Relaxed crystal structures

Bi2O4F (C2/c), relaxed in r2SCAN+rVV10:
{"group": "C2/c", "cell": {"a": 14.095, "b": 4.999, "c": 5.894, "beta": 104.62}, "sites": [["Bi", "8f", 0.1446, 0.2672, 0.2686], ["F", "4e", 0, 0.0841, 0.25], ["O", "8f", 0.0972, 0.4152, 0.9354], ["O", "8f", 0.2966, 0.4224, 0.384]]}

Bi2O5 (C2/c), relaxed in r2SCAN+rVV10:
{"group": "C2/c", "cell": {"a": 13.403, "b": 5.006, "c": 5.728, "beta": 104.73}, "sites": [["Bi", "8f", 0.137, 0.2574, 0.271], ["O", "4e", 0, 0.0625, 0.25], ["O", "8f", 0.0962, 0.4048, 0.9297], ["O", "8f", 0.2965, 0.4181, 0.3777]]}

BaBiF (P4/nmm), relaxed in r2SCAN+rVV10:
{"group": "P4/nmm", "origin": 2, "cell": {"a": 4.611, "c": 8.473}, "sites": [["Bi", "2a", 0.75, 0.25, 0], ["F", "2b", 0.75, 0.25, 0.5], ["Ba", "2c", 0.25, 0.25, 0.337]]}

Ba2MgBi2F2 (P4/nmm), relaxed in r2SCAN+rVV10:
{"group": "P4/nmm", "origin": 2, "cell": {"a": 4.627, "c": 18.308}, "sites": [["Bi", "2a", 0.75, 0.25, 0], ["Mg", "2b", 0.75, 0.25, 0.5], ["F", "4f", 0.75, 0.25, 0.2294], ["Ba", "2c", 0.25, 0.25, 0.1558], ["Ba", "2c", 0.25, 0.25, 0.6961], ["Bi", "2c", 0.25, 0.25, 0.4011]]}

Ba4Bi3F4 (I4/mmm), relaxed in r2SCAN+rVV10:
{"group": "I4/mmm", "cell": {"a": 4.496, "c": 31.576}, "sites": [["Bi", "2a", 0, 0, 0], ["Bi", "4d", 0, 0.5, 0.25], ["Ba", "4e", 0, 0, 0.4343], ["Ba", "4e", 0, 0, 0.1555], ["F", "8g", 0, 0.5, 0.1143]]}

Ba2BiO (Fd-3m), relaxed in r2SCAN+rVV10:
{"group": "Fd-3m", "origin": 2, "cell": {"a": 12.53}, "sites": [["Bi", "16c", 0, 0, 0], ["O", "16d", 0.5, 0.5, 0.5], ["Ba", "32e", 0.2735, 0.2735, 0.2735]]}

Ba2BiTe (C2/m), relaxed in r2SCAN+rVV10:
{"group": "C2/m", "cell": {"a": 17.661, "b": 5.034, "c": 8.009, "beta": 95.62}, "sites": [["Ba", "4i", 0.1157, 0, 0.3682], ["Ba", "4i", 0.3789, 0, 0.1305], ["Bi", "4i", 0.25, 0, 0.7314], ["Te", "2a", 0, 0, 0], ["Te", "2d", 0, 0.5, 0.5]]}

Sr4Bi3Br (Pm-3m), relaxed in r2SCAN+rVV10:
{"group": "Pm-3m", "cell": {"a": 6.706}, "sites": [["Br", "1a", 0, 0, 0], ["Bi", "3c", 0, 0.5, 0.5], ["Sr", "1b", 0.5, 0.5, 0.5], ["Sr", "3d", 0.5, 0, 0]]}

Sr4Bi3I (Pm-3m), relaxed in r2SCAN+rVV10:
{"group": "Pm-3m", "cell": {"a": 6.777}, "sites": [["I", "1a", 0, 0, 0], ["Bi", "3c", 0, 0.5, 0.5], ["Sr", "1b", 0.5, 0.5, 0.5], ["Sr", "3d", 0.5, 0, 0]]}

Sr3Bi2Br2 (P4/nmm), relaxed in r2SCAN+rVV10:
{"group": "P4/nmm", "origin": 2, "cell": {"a": 4.608, "c": 22.911}, "sites": [["Bi", "2a", 0.75, 0.25, 0], ["Sr", "2c", 0.25, 0.25, 0.1203], ["Br", "2c", 0.25, 0.25, 0.8514], ["Bi", "2c", 0.25, 0.25, 0.2828], ["Sr", "2c", 0.25, 0.25, 0.7215], ["Sr", "2c", 0.25, 0.25, 0.4176], ["Br", "2c", 0.25, 0.25, 0.5573]]}

Sr7LaBi6Br2 (Fm-3m), relaxed in r2SCAN+rVV10:
{"group": "Fm-3m", "cell": {"a": 13.364}, "sites": [["La", "4a", 0, 0, 0], ["Sr", "4b", 0.5, 0.5, 0.5], ["Br", "8c", 0.25, 0.25, 0.25], ["Sr", "24d", 0, 0.25, 0.25], ["Bi", "24e", 0.2462, 0, 0]]}

Sr15LaBi12Br4 (Im-3m), relaxed in r2SCAN+rVV10:
{"group": "Im-3m", "cell": {"a": 13.39}, "sites": [["La", "2a", 0, 0, 0], ["Sr", "6b", 0, 0.5, 0.5], ["Br", "8c", 0.25, 0.25, 0.25], ["Sr", "24h", 0, 0.2505, 0.2505], ["Bi", "12e", 0.2453, 0, 0], ["Bi", "12d", 0.25, 0, 0.5]]}

Sr15LaBi12Br4 (Im-3m), relaxed in LDA:
{"group": "Im-3m", "cell": {"a": 13.106}, "sites": [["La", "2a", 0, 0, 0], ["Sr", "6b", 0, 0.5, 0.5], ["Br", "8c", 0.25, 0.25, 0.25], ["Sr", "24h", 0, 0.2505, 0.2505], ["Bi", "12e", 0.2457, 0, 0], ["Bi", "12d", 0.25, 0, 0.5]]}

Sr15LaBi12Br4 (P2), relaxed in r2SCAN+rVV10:
{"group": "P2", "cell": {"a": 9.13, "b": 9.817, "c": 13.271, "beta": 79.53}, "sites": [["La", "1a", 0, 0.5194, 0], ["Sr", "1a", 0, 0.0147, 0], ["Sr", "1b", 0, 0.9917, 0.5], ["Sr", "1c", 0.5, 0.515, 0], ["Sr", "1d", 0.5, 0.495, 0.5], ["Sr", "1b", 0, 0.4393, 0.5], ["Sr", "1c", 0.5, 0.0232, 0], ["Sr", "1d", 0.5, 0.9359, 0.5], ["Sr", "2e", 0.1787, 0.2616, 0.2256], ["Sr", "2e", 0.8375, 0.7295, 0.7264], ["Sr", "2e", 0.6834, 0.7626, 0.2277], ["Sr", "2e", 0.3383, 0.2331, 0.7296], ["Bi", "2e", 0.6114, -0.0005, 0.7229], ["Bi", "2e", 0.1032, 0.4937, 0.7293], ["Bi", "2e", 0.25, 0.2715, 0.9767], ["Bi", "2e", 0.7865, 0.7137, 0.4614], ["Bi", "2e", 0.7569, 0.7638, 0.9764], ["Bi", "2e", 0.2876, 0.211, 0.4579], ["Br", "2e", 0.066, 0.0176, 0.7516], ["Br", "2e", 0.5606, 0.5194, 0.7504]]}

Sr15LaBi12Br4 (I4/mmm), relaxed in r2SCAN+rVV10:
{"group": "I4/mmm", "cell": {"a": 13.393, "c": 13.405}, "sites": [["La", "2a", 0, 0, 0], ["Sr", "2b", 0, 0, 0.5], ["Sr", "4c", 0, 0.5, 0], ["Sr", "8h", 0.2503, 0.2503, 0], ["Sr", "16n", 0, 0.2504, 0.2504], ["Br", "4e", 0, 0, 0.2424], ["Br", "4d", 0, 0.5, 0.25], ["Bi", "8i", 0.2441, 0, 0], ["Bi", "8j", 0.2498, 0.5, 0], ["Bi", "8f", 0.25, 0.25, 0.25]]}

Sr15LaBi12Br4 (C2221), relaxed in r2SCAN+rVV10:
{"group": "C222_1", "cell": {"a": 17.805, "b": 20.035, "c": 12.856}, "sites": [["La", "4b", 0, 0.2812, 0.25], ["Sr", "4b", 0, 0.7829, 0.25], ["Sr", "8c", 0.2477, 0.5304, 0.2529], ["Sr", "4b", 0, 0.0016, 0.25], ["Sr", "4b", 0, 0.501, 0.25], ["Sr", "8c", 0.2505, 0.2514, 0.2466], ["Sr", "8c", 0.0688, 0.136, 0.4618], ["Sr", "8c", 0.3178, 0.3863, 0.4594], ["Sr", "8c", 0.5703, 0.1333, 0.4649], ["Sr", "8c", 0.3182, 0.8852, 0.4646], ["Bi", "4a", 0.3158, 0, 0], ["Bi", "4a", 0.8232, 0, 0], ["Bi", "8c", 0.5715, 0.2504, 0], ["Bi", "8c", 0.1101, 0.1443, 0.2001], ["Bi", "8c", 0.3602, 0.3938, 0.2002], ["Bi", "8c", 0.6104, 0.1435, 0.2025], ["Bi", "8c", 0.3662, 0.8867, 0.2128], ["Br", "4a", 0.0445, 0, 0], ["Br", "4a", 0.5422, 0, 0], ["Br", "8c", 0.2938, 0.2493, -0.0021]]}

Sr7LaBi6Br2 (Cm), relaxed in r2SCAN+rVV10:
{"group": "Cm", "cell": {"a": 13.356, "b": 13.405, "c": 6.665, "beta": 96.74}, "sites": [["Sr", "2a", 0, 0, 0], ["Sr", "2a", 0.231, 0, 0.5298], ["Sr", "2a", 0.5035, 0, 0.9088], ["Sr", "4b", 0.2433, 0.252, 0.9862], ["Sr", "4b", 0.4848, 0.2526, 0.4707], ["La", "2a", 0.7411, 0, 0.463], ["Bi", "2a", 0.2742, 0, 0.047], ["Bi", "2a", 0.4677, 0, 0.3905], ["Bi", "2a", 0.7484, 0, 0.9631], ["Bi", "2a", 0.9854, 0, 0.4969], ["Bi", "4b", 0.2342, 0.2558, 0.4872], ["Br", "4b", 0.4953, 0.2523, 0.969]]}

Sr7LaBi6Br2 (P4/mmm), relaxed in r2SCAN+rVV10:
{"group": "P4/mmm", "cell": {"a": 6.678, "c": 13.373}, "sites": [["Sr", "1a", 0, 0, 0], ["Sr", "1b", 0, 0, 0.5], ["Sr", "1c", 0.5, 0.5, 0], ["Sr", "4i", 0, 0.5, 0.2494], ["La", "1d", 0.5, 0.5, 0.5], ["Bi", "2e", 0, 0.5, 0.5], ["Bi", "2f", 0, 0.5, 0], ["Bi", "2h", 0.5, 0.5, 0.2566], ["Br", "2g", 0, 0, 0.2505]]}
